Relaxed point defects in Fe5Ir4 (I4/mmm)

Each is one defect in a periodic cell, named by the atoms that it adds and removes. Nearby atoms may have rearranged, and its site needn't be the most stable one. Unless it was free, the lattice is the bulk crystal's, which may come from another functional.

In in place of one Fe atom (Fe39InIr32, net moment 2.7 μB), relaxed in r2SCAN:
72
Lattice="0 8.1254 7.1035 8.2301 0 -7.1035 16.4602 16.2508 -14.207" pbc="T T T"
Fe 21.932 16.235 -17.735
Fe 20.579 14.895 -15.957
Fe 20.574 17.602 -15.984
Fe 23.322 20.302 -15.989
Fe 16.46 8.144 -14.207
Fe 16.46 10.83 -14.207
Fe 16.46 13.539 -14.207
Fe 16.46 16.215 -14.207
Fe 19.199 16.249 -14.207
Ir 19.274 18.971 -14.207
Ir 21.916 18.983 -14.207
Ir 15.122 9.462 -12.424
Fe 15.092 12.177 -12.425
Ir 15.121 14.906 -12.426
Ir 17.799 14.906 -12.426
Ir 17.87 17.54 -12.373
Fe 20.58 20.323 -12.439
Fe 13.702 8.11 -10.679
Ir 13.664 10.859 -10.672
Ir 13.665 13.535 -10.667
Fe 16.46 13.551 -10.668
Fe 16.46 16.253 -10.661
Fe 16.46 18.951 -10.674
Ir 19.256 18.985 -10.639
Ir 19.256 21.66 -10.644
Fe 15.047 12.228 -8.953
Fe 12.342 6.769 -8.854
Fe 12.346 9.477 -8.881
Fe 12.34 12.197 -8.872
Ir 15.126 14.922 -8.883
Ir 15.122 17.587 -8.887
Ir 17.799 17.587 -8.887
Fe 17.828 20.302 -8.886
Ir 17.799 23.031 -8.884
In 8.23 2.75 -7.103
Fe 8.23 5.47 -7.103
Fe 10.969 8.133 -7.103
Ir 13.646 10.845 -7.103
Ir 11.004 10.858 -7.103
Ir 11.001 13.516 -7.103
Ir 13.712 13.518 -7.103
Fe 13.722 16.258 -7.103
Fe 12.349 14.895 -5.353
Ir 6.82 1.289 -5.27
Fe 6.817 4.103 -5.254
Ir 6.896 6.797 -5.324
Ir 9.564 6.797 -5.324
Ir 9.569 9.462 -5.32
Fe 9.598 12.177 -5.321
Fe 12.34 12.197 -5.335
Fe 12.344 17.602 -5.326
Ir 11.026 10.859 -3.568
Ir 11.026 13.535 -3.563
Ir 5.434 2.734 -3.535
Ir 5.435 5.409 -3.54
Fe 8.23 5.425 -3.539
Fe 8.23 8.128 -3.546
Fe 8.23 10.825 -3.533
Fe 10.989 16.235 -3.528
Fe 4.12 4.072 -1.768
Ir 6.891 6.78 -1.781
Ir 6.82 9.414 -1.834
Ir 9.64 9.414 -1.834
Fe 9.644 12.228 -1.85
Ir 9.564 14.922 -1.779
Ir 2.748 5.392 0
Ir 5.459 5.39 0
Fe 5.492 8.124 0
Fe 1.414 4.103 1.85
Fe 4.111 6.769 1.75
Fe 4.116 9.477 1.777
Fe 2.758 8.11 3.528

In in place of one Ir atom (Fe40InIr31, net moment 0.5 μB), relaxed in r2SCAN:
72
Lattice="0 8.1254 7.1035 8.2301 0 -7.1035 16.4602 16.2508 -14.207" pbc="T T T"
Fe 21.961 16.238 -17.766
Fe 20.591 14.878 -15.985
Fe 20.617 17.538 -16.039
Fe 23.331 20.32 -15.983
Fe 16.46 10.824 -14.207
Fe 16.463 13.542 -14.207
Fe 19.223 16.199 -14.207
Ir 21.951 18.999 -14.207
Ir 15.126 9.455 -12.427
Fe 15.1 12.195 -12.431
Ir 15.127 14.926 -12.442
Ir 17.801 14.911 -12.444
Ir 17.776 17.577 -12.385
Fe 20.609 20.358 -12.41
Ir 13.683 10.859 -10.666
Ir 13.695 13.52 -10.658
Fe 16.451 13.556 -10.675
Fe 16.457 16.246 -10.657
Ir 19.238 18.995 -10.701
Ir 19.242 21.656 -10.653
Fe 13.731 8.113 -10.648
Fe 16.441 18.958 -10.646
Fe 12.353 6.778 -8.891
Fe 12.332 9.483 -8.896
Fe 12.338 12.181 -8.895
Fe 15.074 12.193 -8.882
Ir 15.13 14.917 -8.87
Ir 15.126 17.58 -8.884
Ir 17.807 17.587 -8.888
Fe 17.835 20.301 -8.885
Ir 17.801 23.037 -8.866
Fe 8.237 0.016 -7.103
Fe 8.241 5.413 -7.103
Fe 8.24 8.132 -7.103
Fe 10.967 8.123 -7.103
Ir 11.005 10.846 -7.103
Ir 13.656 10.852 -7.103
Ir 11.014 13.505 -7.103
Ir 13.685 13.508 -7.103
Fe 13.721 16.247 -7.103
Ir 6.879 1.339 -5.335
Fe 6.844 4.067 -5.325
Ir 6.9 6.792 -5.337
Ir 9.564 6.795 -5.315
Ir 9.577 9.462 -5.319
Fe 9.605 12.176 -5.322
Fe 12.338 12.181 -5.312
Fe 12.361 14.878 -5.326
Fe 12.387 17.538 -5.271
Fe 8.211 10.833 -3.561
Ir 11.012 13.53 -3.554
Fe 10.978 16.241 -3.555
Ir 5.453 2.734 -3.541
Ir 5.465 5.395 -3.549
Fe 8.221 5.431 -3.532
Fe 8.227 8.121 -3.55
Ir 11.008 10.87 -3.506
Fe 4.149 4.107 -1.797
Ir 6.897 6.801 -1.765
Ir 6.879 9.464 -1.769
Ir 9.546 9.451 -1.822
Fe 9.538 12.228 -1.846
Ir 9.564 14.92 -1.789
In 2.738 2.704 0
Ir 2.792 5.447 0
Ir 5.441 5.397 0
Fe 5.484 8.131 0
Fe 8.183 10.843 0
Fe 1.308 4.103 1.846
Fe 4.123 6.778 1.787
Fe 4.102 9.483 1.792
Fe 2.748 8.115 3.555
